Relaxed structures: Pd on In2AsP(110)

The contact is strained to fit the semiconductor's face, in one or more orientations, and the learned potential PET-MAD chose the terminations. DFT then relaxed each cell, with the semiconductor's middle held.

A periodic cell with two interfaces (As24In51P29Pd89), relaxed in r2SCAN:
193
Lattice="-8.4958 0 0 -4.2479 -12.0019 0 2.7673 3.1848 38.5116" pbc="T T T"
P -10.62 -10.502 1.062
P -6.372 -10.502 1.062
In -8.496 -5.954 1.062
In -4.248 -5.954 1.062
P -6.372 -4.501 1.062
P -2.124 -4.501 1.062
In -4.248 0.047 1.062
In 0 0.047 1.062
In -10.62 -9.049 3.186
In -6.372 -9.049 3.186
As -8.496 -7.501 3.186
As -4.248 -7.501 3.186
In -6.372 -3.048 3.186
In -2.124 -3.048 3.186
As -8.496 -1.5 3.186
As -4.248 -1.5 3.186
P -10.62 -10.502 5.309
P -6.372 -10.502 5.309
In -8.496 -5.954 5.309
In -4.248 -5.954 5.309
P -6.372 -4.501 5.309
P -2.124 -4.501 5.309
In -4.248 0.047 5.309
In 0 0.047 5.309
As -8.478 -1.555 7.319
In -10.66 -9.034 7.422
As -8.536 -7.496 7.403
In -6.336 -3.068 7.38
In -2.144 -3.048 7.407
As -4.409 -7.656 7.455
As -4.23 -1.461 7.469
In -6.577 -9.289 7.646
In -4.35 -5.716 9.323
In -8.537 -5.963 9.534
P -2.131 -4.467 9.562
P -6.481 -4.384 9.567
P -3.585 -0.517 9.563
In -7.692 -1.001 9.689
Pd -7.828 -10.165 9.928
P -10.282 -9.907 9.853
Pd -3.565 -8.163 10.14
Pd -1.999 -2.189 10.276
In -5.288 -10.243 10.769
Pd -5.489 -0.05 10.835
As -7.602 -7.99 11.353
In -4.578 -2.46 11.643
As -5.324 -7.132 11.717
Pd -6.222 -4.602 11.939
Pd -2.69 -4.522 11.92
Pd -11.259 -9.887 12.042
In -8.649 -3.148 11.997
Pd 0.053 -0.376 12.015
Pd -2.683 -0.226 12.05
Pd -8.698 -5.978 12.32
In -2.444 -7.258 12.805
In -8.654 -10.371 12.871
Pd -4.642 -8.45 13.716
Pd -6.165 -0.552 13.766
Pd -7.579 -8.12 13.895
As 0.345 1.07 14.03
Pd -5.112 -3.239 14.174
Pd -0.824 -1.592 14.248
Pd -6.372 -10.657 14.401
In -5.684 -5.902 14.393
Pd -8.015 -4.207 14.38
In -2.507 -4.127 14.537
In -3.512 -1.063 14.526
Pd -10.343 -9.813 14.85
P -7.138 -2.2 15.095
As -9.001 -6.443 15.159
Pd -2.793 -7.44 15.906
Pd -5.702 -7.835 16.342
Pd -4.141 -10.127 16.38
Pd -4.298 0.734 16.395
Pd -8.438 -8.427 16.501
P -6.555 -9.958 16.639
Pd -6.904 -0.46 16.607
Pd -1.647 -0.263 16.625
Pd -4.363 -5.33 16.666
Pd -3.124 -2.663 16.739
Pd -0.242 -2.689 16.737
Pd -7.313 -5.619 16.751
Pd -5.964 -3.155 16.837
Pd -1.602 -5.068 16.863
P -10.548 -9.226 17.24
P -4.784 -1.252 17.54
Pd -10.224 -7.454 18.674
Pd -5.982 -9.966 18.801
Pd -8.896 -9.941 18.793
Pd -7.263 -7.497 18.84
Pd -4.486 -7.471 18.8
Pd -3.14 -0.398 18.917
Pd -0.255 -0.422 18.886
Pd -3.21 -9.989 19.011
Pd -5.897 -5.151 19.035
Pd -3.086 -5.138 19.134
Pd -7.396 -2.809 19.105
Pd -1.646 -2.84 19.065
Pd -8.694 -5.181 19.185
Pd -4.525 -2.802 19.216
Pd -5.974 -0.34 19.203
Pd -8.798 -8.255 20.939
Pd -5.949 -8.322 21.089
Pd -3.239 1.289 21.077
Pd -3.159 -8.208 21.163
Pd -7.428 -1.134 21.239
Pd -1.772 -1.1 21.196
Pd -0.377 1.334 21.319
Pd -7.28 -5.965 21.389
Pd -4.467 -5.873 21.367
Pd -1.634 -5.858 21.447
Pd -6.033 -3.452 21.376
Pd -3.117 -3.438 21.426
Pd -6.046 1.351 21.385
Pd -0.332 -3.514 21.48
Pd -4.618 -1.022 21.572
P -10.092 -8.762 22.752
P -0.328 -0.373 22.807
P -5.648 -4.908 23.043
Pd -6.39 -9.841 23.322
Pd -8.219 -7.706 23.542
Pd -5.527 -7.145 23.63
Pd -4.632 -2.861 23.688
Pd -2.871 -0.791 23.658
Pd -3.602 -9.426 23.841
Pd -2.61 -6.863 23.794
Pd -7.851 -4.909 23.807
In -2.156 -4.213 23.78
Pd -6.598 -0.694 23.757
Pd -4.805 1.39 23.818
Pd -0.381 -2.283 24.077
Pd -0.68 0.367 24.939
P -2.943 0.968 25.157
Pd -4.523 -5.104 25.296
P -4.113 -7.589 25.48
In -6.568 -3.142 25.496
Pd -9.909 -8.622 25.622
Pd -6.08 -8.913 25.836
Pd -4.644 -0.781 25.834
In -6.721 0.967 25.915
In -8.033 -6.587 25.963
Pd -0.58 -4.101 26.195
Pd -2.126 -1.682 26.476
Pd -2.441 -6.319 26.723
Pd 0.562 -1.257 26.822
As -3.117 -3.826 27.01
Pd -4.004 1.73 27.132
Pd -3.586 -8.954 27.379
Pd -5.533 -6.79 27.418
Pd -1.309 0.926 27.576
As -5.745 -1.753 27.919
Pd -8.935 -7.701 28.232
Pd -5.29 -4.142 28.253
As -6.439 -8.909 28.382
In -3.338 -0.488 28.63
Pd -1.485 -4.492 28.734
As -5.92 2.064 28.729
In -7.47 -5.557 29.067
In 0.622 0.166 29.137
In -3.585 -6.065 29.18
Pd -7.691 -2.898 29.18
In -1.447 -2.962 30.911
In -5.596 -2.904 30.925
In -9.952 -8.742 31.091
In -5.859 -8.736 31.081
P -7.906 -7.21 31.081
P -3.516 -1.369 31.058
P 0.684 -1.352 31.156
P -3.648 -7.459 31.258
In -7.853 -5.864 33.202
In -3.605 -5.864 33.202
As -5.729 -4.316 33.202
As -1.481 -4.316 33.202
In -3.605 0.137 33.202
In 0.643 0.137 33.202
As -5.729 1.685 33.202
As -1.481 1.685 33.202
In -9.976 -8.77 35.326
In -5.729 -8.77 35.326
P -7.853 -7.317 35.326
P -3.605 -7.317 35.326
In -5.729 -2.769 35.326
In -1.481 -2.769 35.326
P -3.605 -1.316 35.326
P 0.643 -1.316 35.326
In -7.853 -5.864 37.45
In -3.605 -5.864 37.45
As -5.729 -4.316 37.45
As -1.481 -4.316 37.45
In -3.605 0.137 37.45
In 0.643 0.137 37.45
As -5.729 1.685 37.45
As -1.481 1.685 37.45

A periodic cell with two interfaces (As19In39P21Pd66), relaxed in r2SCAN:
145
Lattice="0 6.001 0 -12.7437 0 0 3.9993 -1.0412 38.7777" pbc="T T T"
In -8.496 0.047 1.062
In -4.248 0.047 1.062
In 0 0.047 1.062
P -10.62 1.5 1.062
P -6.372 1.5 1.062
P -2.124 1.5 1.062
In -10.62 2.953 3.186
In -6.372 2.953 3.186
In -2.124 2.953 3.186
As -8.496 4.501 3.186
As -4.248 4.501 3.186
As 0 4.501 3.186
In -8.496 0.047 5.309
In -4.248 0.047 5.309
In 0 0.047 5.309
P -10.62 1.5 5.309
P -6.372 1.5 5.309
P -2.124 1.5 5.309
In -10.633 2.988 7.369
In -6.35 2.958 7.41
In -2.089 2.952 7.445
As -8.484 4.462 7.377
As -4.231 4.528 7.476
As -0.003 4.519 7.46
P -10.63 1.442 9.373
In -4.232 0.188 9.54
In -8.729 -0.211 9.598
P -2.004 1.522 9.586
P -6.532 1.649 9.613
In 0.06 -0.022 9.664
Pd -6.785 -0.005 11.341
Pd -4.983 2.132 11.383
In -7.451 3.281 11.619
In -10.272 2.298 11.731
As -4.469 4.527 11.666
In -1.759 2.663 11.906
As 0.567 4.625 11.959
Pd -9.571 4.862 12.021
Pd -3.486 0.301 12.959
As 0.399 1.145 13.124
Pd -8.479 1.033 13.422
Pd -6.096 4.701 13.622
Pd -3.653 3.265 13.658
In -5.942 1.525 13.882
Pd -11.215 5.31 14.295
Pd -1.548 1.645 14.452
Pd -10.615 2.389 14.515
In -1.854 4.963 14.748
In -8.483 4.381 14.789
Pd -3.952 0.917 15.557
Pd 0.007 3.333 15.817
Pd -5.725 3.258 15.963
Pd -6.581 -0.025 16.125
Pd -8.323 2.054 16.246
As -10.378 0.696 16.346
Pd -0.089 0.234 16.456
Pd -2.919 3.255 16.564
Pd -10.229 4.304 16.823
P -4.554 5.073 16.797
P -1.068 2.025 17.561
Pd -2.672 -0.02 17.809
Pd -5.132 1.555 18.013
Pd -7.486 4.105 17.951
Pd 1.383 2.165 18.096
Pd -0.661 4.154 18.251
P -7.38 1.843 18.441
Pd -9.154 0.341 18.461
Pd -4.669 4.244 18.879
Pd -2.606 2.36 19.229
Pd -0.418 0.579 19.325
Pd 1.708 4.706 19.474
Pd -6.707 -0.009 19.69
Pd -9.122 2.839 19.703
Pd -6.48 2.727 20.349
Pd -4.28 0.566 20.421
Pd -2.263 4.815 20.386
Pd -0.106 2.935 20.577
Pd 1.956 1.077 20.752
Pd -8.744 5.224 21.113
Pd -4.086 3.182 21.497
Pd -1.965 1.199 21.695
Pd 0.098 5.403 21.719
Pd 2.21 3.489 22.036
Pd -8.415 1.854 22.358
Pd -6.377 4.398 22.443
Pd -5.794 1.282 22.639
Pd -3.742 -0.52 22.874
Pd -1.717 3.664 22.883
Pd 0.348 1.792 23.011
P -7.969 -0.208 23.262
Pd 2.38 -0.089 23.337
P -3.52 1.833 23.252
P 0.538 4.064 23.475
Pd -8.719 3.905 24.43
Pd -0.733 -0.24 24.546
In -6.276 2.845 24.765
Pd -5.894 -0.413 24.903
Pd -3.647 3.555 24.887
Pd -3.232 0.745 25.234
In 1.75 1.632 25.234
Pd -8.323 0.948 25.32
Pd -0.92 2.672 25.394
Pd 1.434 4.299 25.579
As -1.697 4.791 26.609
Pd -7.445 4.05 27.048
Pd -4.884 2.245 27.055
As -6.464 0.355 27.173
Pd 0.285 0.48 27.198
Pd -4.263 5.13 27.208
In -9.777 -0.481 27.397
In -2.186 1.702 27.52
Pd 2.819 2.436 27.494
Pd 0.113 3.635 27.992
Pd -1.796 -0.685 29.106
As -8.471 3.423 29.228
Pd -6.505 2 29.315
In -4.038 3.559 29.383
Pd -6.278 5.107 29.423
Pd -3.967 0.915 29.477
In 1.159 1.706 29.46
Pd -1.506 2.389 30.006
In -0.183 4.578 31.058
P -6.836 0.707 31.224
P -2.32 0.517 31.252
In -8.796 5.034 31.333
P 1.739 0.3 31.464
In -4.641 -0.634 31.697
In -6.62 1.912 33.468
In -2.373 1.912 33.468
In 1.875 1.912 33.468
As -8.744 3.46 33.468
As -4.496 3.46 33.468
As -0.249 3.46 33.468
P -6.62 0.459 35.592
P -2.373 0.459 35.592
P 1.875 0.459 35.592
In -8.744 5.007 35.592
In -4.496 5.007 35.592
In -0.249 5.007 35.592
In -6.62 1.912 37.716
In -2.373 1.912 37.716
In 1.875 1.912 37.716
As -8.744 3.46 37.716
As -4.496 3.46 37.716
As -0.249 3.46 37.716

A periodic cell with two interfaces (As18In37P23Pd70), relaxed in r2SCAN:
148
Lattice="0 6.001 0 -12.7437 0 0 2.8642 -0.7888 38.8362" pbc="T T T"
In -8.496 0.047 1.062
In -4.248 0.047 1.062
In 0 0.047 1.062
P -10.62 1.5 1.062
P -6.372 1.5 1.062
P -2.124 1.5 1.062
In -10.62 2.953 3.186
In -6.372 2.953 3.186
In -2.124 2.953 3.186
As -8.496 4.501 3.186
As -4.248 4.501 3.186
As 0 4.501 3.186
In -8.496 0.047 5.309
In -4.248 0.047 5.309
In 0 0.047 5.309
P -10.62 1.5 5.309
P -6.372 1.5 5.309
P -2.124 1.5 5.309
In -2.071 2.86 7.447
In -10.657 2.98 7.442
In -6.293 2.977 7.357
As -8.446 4.493 7.399
As -4.166 4.493 7.448
As -0.026 4.521 7.493
In -8.57 0.073 9.594
P -2.097 1.407 9.577
P -10.712 1.573 9.649
P -6.545 1.759 9.596
Pd -8.881 3.271 9.778
In -4.138 5.504 9.871
In -0.395 5.223 10.035
Pd -4.168 2.046 10.655
Pd -0.039 1.907 10.777
In -6.714 3.691 11.304
As -2.092 3.279 11.406
Pd -6.242 0.365 11.553
Pd -10.184 1.73 11.949
In -9.804 4.513 11.949
Pd -4.299 4.341 12.249
Pd 0.598 5.718 12.436
As -8.195 1.176 13.287
Pd -1.537 1.762 13.417
In -4.089 0.686 13.494
In 0.721 3.153 13.466
Pd -6.18 2.481 13.644
Pd -7.537 4.883 13.628
Pd -1.83 4.812 13.794
Pd -10.24 -0.258 14.534
P -0.021 0.265 14.541
Pd -9.398 2.972 14.513
As -3.988 3.546 14.565
Pd -7.819 0.866 15.764
Pd -11.569 1.79 15.885
Pd 0.143 4.372 15.898
Pd -3.864 5.478 16.036
Pd -5.05 1.886 16.064
In -6.408 4.425 16.056
Pd -1.448 0.685 16.157
Pd -2.365 3.137 16.176
P -8.921 2.879 16.781
P -10.376 5.627 16.817
Pd -8.351 4.893 17.933
Pd -5.794 0.11 18.047
Pd -7.031 2.491 18.02
Pd -10.842 3.663 17.98
Pd 0.581 0.122 18.1
Pd -3.249 1.27 18.119
Pd -0.606 2.544 18.093
Pd -4.513 3.69 18.09
Pd -1.938 4.906 18.137
Pd -9.582 1.262 18.219
Pd -1.305 0.699 20.028
Pd -2.618 3.131 20.026
Pd -7.651 0.628 20.065
Pd -5.184 1.86 20.09
Pd 1.272 1.918 20.103
Pd -8.926 3.13 20.081
Pd -6.404 4.275 20.088
Pd 0.01 4.325 20.06
Pd -10.235 5.457 20.148
Pd -3.935 5.475 20.075
Pd -0.673 2.58 21.922
Pd -9.584 1.32 22.023
Pd -3.268 1.316 21.957
Pd -7.124 2.346 22.06
Pd -2.001 4.864 22.086
Pd -8.261 4.954 22.134
Pd 0.648 0.093 22.158
Pd -4.473 3.641 22.173
Pd -10.875 3.668 22.164
Pd -5.696 0.089 22.361
P -1.341 0.773 23.056
P -6.384 4.049 23.246
Pd -2.428 2.931 24.152
Pd -8.94 3.213 24.181
Pd -10.088 0.033 24.286
Pd 0.337 1.959 24.37
P 1.641 4.013 24.362
Pd -3.205 0.28 24.464
Pd -6.214 1.977 24.648
Pd -0.483 5.07 24.654
Pd -7.191 5.46 24.78
Pd -4.78 4.17 25.182
P -2.591 4.504 25.764
In -8.544 1.45 26.053
Pd 1.848 2.857 26.419
P 0.023 1.382 26.546
In -4.069 1.822 26.493
Pd 1.302 -0.45 26.746
Pd -8.758 4.684 26.803
Pd -1.179 3.269 27.199
Pd -1.854 0.228 27.256
In -6.127 5.071 27.372
Pd -6.466 1.998 27.588
As -9.73 0.243 28.449
Pd -9.171 2.598 28.569
Pd 0.476 1.362 28.905
Pd -4.427 0.437 28.986
In 1.12 3.961 29.019
As -2.59 4.609 29.123
Pd -4.83 3.434 29.337
In -2.184 1.975 29.435
Pd -8.069 4.843 29.803
As -7.115 2.515 29.91
P 0.665 0.835 31.297
In -5.508 5.161 31.294
P -7.578 0.713 31.362
P -3.425 0.84 31.393
In -10.153 5.175 31.379
In -1.367 5.288 31.468
In -7.756 2.164 33.527
In -3.508 2.164 33.527
In 0.74 2.164 33.527
As -9.88 3.712 33.527
As -5.632 3.712 33.527
As -1.384 3.712 33.527
P -7.756 0.712 35.651
P -3.508 0.712 35.651
P 0.74 0.712 35.651
In -9.88 5.259 35.651
In -5.632 5.259 35.651
In -1.384 5.259 35.651
In -7.756 2.164 37.774
In -3.508 2.164 37.774
In 0.74 2.164 37.774
As -9.88 3.712 37.774
As -5.632 3.712 37.774
As -1.384 3.712 37.774

A periodic cell with two interfaces (As24In54P28Pd89), relaxed in r2SCAN:
195
Lattice="8.4958 0 0 0 12.0019 0 -0.9986 3.5009 39.176" pbc="T T T"
P 2.124 1.5 1.062
P 6.372 1.5 1.062
In 0 6.048 1.062
In 4.248 6.048 1.062
P 2.124 7.501 1.062
P 6.372 7.501 1.062
In 0 12.049 1.062
In 4.248 12.049 1.062
In 2.124 2.953 3.186
In 6.372 2.953 3.186
As 0 4.501 3.186
As 4.248 4.501 3.186
In 2.124 8.954 3.186
In 6.372 8.954 3.186
As 0 10.502 3.186
As 4.248 10.502 3.186
P 2.124 1.5 5.309
P 6.372 1.5 5.309
In 0 6.048 5.309
In 4.248 6.048 5.309
P 2.124 7.501 5.309
P 6.372 7.501 5.309
In 0 12.049 5.309
In 4.248 12.049 5.309
In 6.327 3.072 7.314
As 0.049 4.472 7.437
In 2.096 8.988 7.438
In 6.386 8.96 7.387
As 4.273 10.489 7.406
In 2.154 2.851 7.486
As 4.18 4.56 7.493
As -0.032 10.565 7.488
P 6.295 7.383 9.4
P 6.382 1.709 9.496
P 2.075 7.509 9.549
P 2.355 1.599 9.718
In -0.037 5.938 9.659
In 4.538 11.805 9.66
In 4.136 5.904 9.826
In -0.214 11.958 9.76
Pd 2.14 11.406 10.696
Pd 2.378 3.572 11.031
In -0.247 3.048 11.214
In 4.871 2.76 11.411
As 6.481 8.589 11.373
As 2.071 8.992 11.406
Pd -0.155 10.078 11.78
Pd 4.471 10.13 11.821
Pd 0.111 7.231 12.23
As 6.812 5.257 12.328
Pd 4.305 5.263 12.399
Pd 0.276 12.695 12.495
As 1.84 5.418 12.64
In 6.178 12.007 12.836
In 2.861 11.865 13.257
In 4.748 7.777 13.456
Pd 6.609 2.952 13.56
Pd 1.022 3.241 13.631
Pd 3.613 2.396 13.787
Pd 2.118 8.654 14.004
In 8.102 10.308 14.499
Pd 6.065 5.693 14.647
Pd 4.462 10.247 14.685
Pd 2.783 5.123 14.836
In -0.077 7.115 14.939
Pd -0.161 13.258 15.101
Pd 5.525 12.826 15.298
P 1.978 1.909 15.449
Pd 1.803 11.239 15.661
In -0.197 4.211 15.825
In 4.804 3.439 15.883
Pd 6.317 8.541 15.881
Pd 3.896 7.229 16.075
P 2.519 9.059 16.274
P 5.985 10.937 16.542
Pd 2.248 3.601 17.049
Pd 1.328 6.235 17.019
Pd 0.379 8.994 16.983
Pd 3.298 13.094 17.075
Pd 6.973 2.365 17.22
Pd 7.973 11.655 17.207
Pd 6.164 5.108 17.322
Pd 3.964 10.439 17.363
P 5.465 7.236 17.809
Pd 0.872 1.668 18.516
Pd 3.704 5.662 18.494
Pd 7.613 7.038 18.546
Pd 2.635 8.297 18.48
Pd 6.434 9.603 18.474
Pd 5.588 12.349 18.51
Pd 4.643 3.024 18.599
Pd -0.01 4.315 18.602
Pd 1.715 11.049 18.587
Pd 2.303 3.652 19.916
Pd 1.354 6.314 19.939
Pd 5.016 7.71 19.936
Pd 0.338 9.052 19.882
Pd 7.892 11.685 19.934
Pd 3.221 12.998 19.857
Pd 7.031 2.358 19.964
Pd 6.102 5.022 19.997
Pd 4.101 10.357 19.999
Pd 2.659 8.347 21.247
Pd 4.684 2.938 21.326
Pd 7.495 7.07 21.302
Pd 6.481 9.701 21.267
Pd 1.739 11.01 21.268
Pd 5.59 12.358 21.308
Pd 0.863 13.683 21.284
Pd -0.027 4.357 21.356
Pd 3.656 5.67 21.369
Pd 5.093 7.683 22.648
Pd 0.293 9.041 22.648
Pd 4.113 10.42 22.644
Pd 7.883 11.713 22.628
Pd 3.23 12.988 22.581
Pd 6.26 5.128 22.72
Pd 7.044 2.395 22.774
Pd 2.187 3.673 22.796
Pd 1.26 6.4 22.752
P 4.292 4.231 23.07
Pd 2.715 8.444 23.928
Pd 1.721 11.076 23.95
Pd 0.924 13.648 24.049
Pd 6.339 9.729 24.065
Pd -0.088 4.38 24.233
Pd 7.361 7.126 24.224
Pd 5.605 12.546 24.152
Pd 3.566 5.833 24.474
P 4.851 8.105 24.865
Pd 5.419 3.621 25.026
In 3.405 13.678 25.11
Pd -0.59 11.594 25.341
In 0.455 9.079 25.365
Pd 3.897 10.706 25.46
Pd 1.237 6.512 25.715
In 7.684 2.316 25.842
P 7.664 5.637 25.931
Pd 2.043 3.788 25.998
Pd 5.533 6.406 26.332
P 5.848 11.523 26.263
Pd 3.217 8.307 26.56
Pd 1.635 12.3 26.593
Pd 6.077 9.246 26.782
In 4.324 3.453 27.551
Pd 6.94 4.28 27.676
Pd 3.157 5.835 27.652
Pd 4.256 12.596 27.658
As 2.692 10.441 27.794
Pd -0.596 7.018 27.899
Pd 0.126 9.937 27.918
Pd 7.155 12.517 27.892
Pd 0.753 14.448 28.188
In 0.984 4.963 28.933
In 1.739 7.861 28.963
Pd 4.295 8.672 29.087
In 5.405 6.17 29.248
As 6.827 8.768 29.286
As 7.133 2.653 29.523
As 2.956 14.01 29.482
In 0.672 12.099 29.554
In 5.562 12.599 30.023
Pd 3.21 11.357 30.148
In 3.287 9.067 31.51
In 3.304 3.553 31.723
P 1.212 5.065 31.656
P 5.393 5.091 31.686
In 7.514 9.581 31.735
P 1.215 10.95 31.792
In 7.571 3.723 31.915
P 5.297 10.937 31.888
In 1.125 6.454 33.867
In 5.373 6.454 33.867
As 3.249 8.002 33.867
As 7.497 8.002 33.867
In 1.125 12.455 33.867
In 5.373 12.455 33.867
As 3.249 14.003 33.867
As 7.497 14.003 33.867
In 3.249 3.548 35.99
In 7.497 3.548 35.99
P 1.125 5.001 35.99
P 5.373 5.001 35.99
In 3.249 9.549 35.99
In 7.497 9.549 35.99
P 1.125 11.002 35.99
P 5.373 11.002 35.99
In 1.125 6.454 38.114
In 5.373 6.454 38.114
As 3.249 8.002 38.114
As 7.497 8.002 38.114
In 1.125 12.455 38.114
In 5.373 12.455 38.114
As 3.249 14.003 38.114
As 7.497 14.003 38.114
